Relaxed structures from a DFT study of the aqueous cleavage of the Si-O bond of Si(CH3)2F-OSiH3 (a cluster model of a low-k organosilicate) by water; 3 further explicit waters

They can include metastable forms and fragments. Learned potentials proposed many of the starting structures.

The reactants' complex (2 C, 1 F, 17 H, 5 O and 2 Si atoms, singlet), relaxed in B3LYP-D4 in a continuum of water:
27
pbc="F F F"
C 0.261 -1.591 2.946
Si -0.284 -0.693 1.432
C -2.053 -0.874 0.959
F -0.011 0.905 1.705
O 0.671 -1.064 0.14
Si 2.224 -1.512 -0.242
O 0.055 2.933 -0.364
O -2.15 1.935 -1.696
O -0.466 -0.148 -2.42
O 1.511 1.792 -2.423
H 0.147 -2.678 2.806
H -0.349 -1.288 3.812
H 1.319 -1.38 3.175
H -2.279 -1.928 0.733
H -2.706 -0.55 1.785
H -2.287 -0.269 0.069
H 2.655 -2.62 0.642
H 2.217 -1.952 -1.654
H 3.132 -0.353 -0.074
H 0.679 2.564 -1.035
H 0.127 2.333 0.398
H -2.847 1.703 -1.063
H -1.44 2.36 -1.153
H -1.159 0.513 -2.178
H -0.227 -0.568 -1.574
H 2.373 1.399 -2.221
H 0.888 1.029 -2.506

The products' complex (2 C, 1 F, 17 H, 5 O and 2 Si atoms, singlet), relaxed in B3LYP-D4 in a continuum of water:
27
pbc="F F F"
C 1.914 0.901 -0.198
Si 0.733 0.972 -1.618
C 0.617 -0.553 -2.65
F 1.261 2.179 -2.596
O -0.791 -1.442 1.442
Si 0.182 -2.769 1.278
O -1 2.826 1.07
O -2.463 -0.661 -0.463
O -0.787 1.389 -1.142
O -0.237 0.876 2.804
H 1.929 1.856 0.351
H 2.936 0.687 -0.552
H 1.619 0.106 0.503
H 0.279 -1.401 -2.033
H 1.597 -0.811 -3.081
H -0.102 -0.417 -3.474
H 1.057 -2.791 2.473
H 1.012 -2.685 0.051
H -0.622 -4.017 1.221
H -1.91 3.082 1.282
H -0.751 2.147 1.751
H -1.435 -1.205 0.711
H -2.548 -1.286 -1.199
H -0.894 1.976 -0.336
H -1.922 0.087 -0.818
H -0.398 0.027 2.326
H 0.726 0.928 2.899

An intermediate (2 C, 1 F, 17 H, 5 O and 2 Si atoms, singlet), relaxed in B3LYP-D4 in a continuum of water:
27
pbc="F F F"
C 0.278 -0.268 -1.881
Si -1.103 -0.696 -0.683
C -1.53 -2.491 -0.324
F -2.335 -0.575 -1.962
O 0.111 -0.627 0.784
Si 0.034 -1.335 2.264
O 1.478 1.447 0.828
O -1.939 0.564 0.13
O 3.054 1.778 -1.226
O -0.65 2.872 0.657
H 0.066 -0.666 -2.884
H 0.36 0.829 -1.974
H 1.256 -0.647 -1.549
H -0.623 -3.09 -0.143
H -2.088 -2.952 -1.152
H -2.159 -2.569 0.58
H 0.916 -0.576 3.19
H -1.346 -1.326 2.816
H 0.505 -2.744 2.227
H 0.95 0.52 0.769
H 0.73 2.141 0.775
H -2.741 0.806 -0.358
H -1.203 2.056 0.505
H 3.992 1.642 -1.012
H 2.852 1.113 -1.905
H 2.084 1.555 0.025
H -0.946 3.237 1.505
